Relaxed point defects in Y4Rh3Pt9 (Pm-3m)

Each is one defect in a periodic cell, named by the atoms that it adds and removes. Nearby atoms may have rearranged, and its site needn't be the most stable one. Unless it was free, the lattice is the bulk crystal's, which may come from another functional.

One interstitial B atom (BPt36Rh12Y16, net moment 4.2 μB), relaxed in r2SCAN with the lattice free:
65
Lattice="0 8.1689 0 8.1689 8.1689 0 16.3378 16.3378 -16.347" pbc="T T T"
Pt 18.353 20.435 -16.338
Pt 20.412 22.494 -16.338
Rh 18.332 24.519 -16.338
Rh 22.492 24.519 -16.338
Pt 20.412 26.545 -16.338
Rh 24.496 26.524 -16.338
Pt 22.471 28.604 -16.338
Rh 24.496 30.684 -16.338
Rh 16.327 16.351 -14.327
Y 18.346 18.37 -14.319
Pt 16.327 20.435 -14.321
Pt 20.412 20.435 -14.313
Y 18.346 22.5 -14.319
Y 22.477 22.5 -14.319
Pt 20.412 24.519 -14.321
Y 22.477 26.538 -14.319
Pt 14.291 16.351 -12.261
Pt 16.327 18.387 -12.261
Pt 14.288 20.435 -12.272
Pt 18.367 20.435 -12.272
Pt 16.327 22.483 -12.261
Pt 20.412 22.48 -12.272
Pt 18.364 24.519 -12.261
Pt 20.412 26.559 -12.272
Rh 16.327 16.351 -10.275
Pt 12.243 12.266 -10.222
Y 14.295 14.318 -10.2
Pt 12.243 16.351 -10.223
Y 14.295 18.383 -10.2
Y 18.36 18.383 -10.2
Pt 16.327 20.435 -10.223
Y 18.36 22.487 -10.2
Pt 10.205 12.266 -8.164
Pt 12.243 14.304 -8.164
Rh 10.268 16.351 -8.164
Rh 14.218 16.351 -8.164
B 16.327 16.351 -8.164
Pt 12.243 18.397 -8.164
Rh 16.327 18.46 -8.164
Pt 14.281 20.435 -8.164
Rh 16.327 22.41 -8.164
Y 6.126 6.149 -6.128
Rh 8.159 8.182 -6.053
Y 6.126 10.214 -6.128
Y 10.191 10.214 -6.128
Pt 8.159 12.266 -6.106
Pt 12.243 12.266 -6.106
Y 10.191 14.318 -6.128
Pt 12.243 16.351 -6.106
Pt 4.074 6.142 -4.056
Pt 6.122 8.182 -4.067
Pt 4.074 10.221 -4.056
Pt 8.159 10.218 -4.067
Pt 6.119 12.266 -4.056
Pt 10.198 12.266 -4.056
Pt 8.159 14.314 -4.067
Pt 10.195 16.351 -4.067
Y 2.009 2.032 -2.01
Pt 4.074 4.097 -2.015
Y 2.009 6.163 -2.01
Y 6.14 6.163 -2.01
Pt 4.074 8.182 -2.007
Rh 8.159 8.182 -2.001
Y 6.14 10.201 -2.01
Pt 8.159 12.266 -2.007
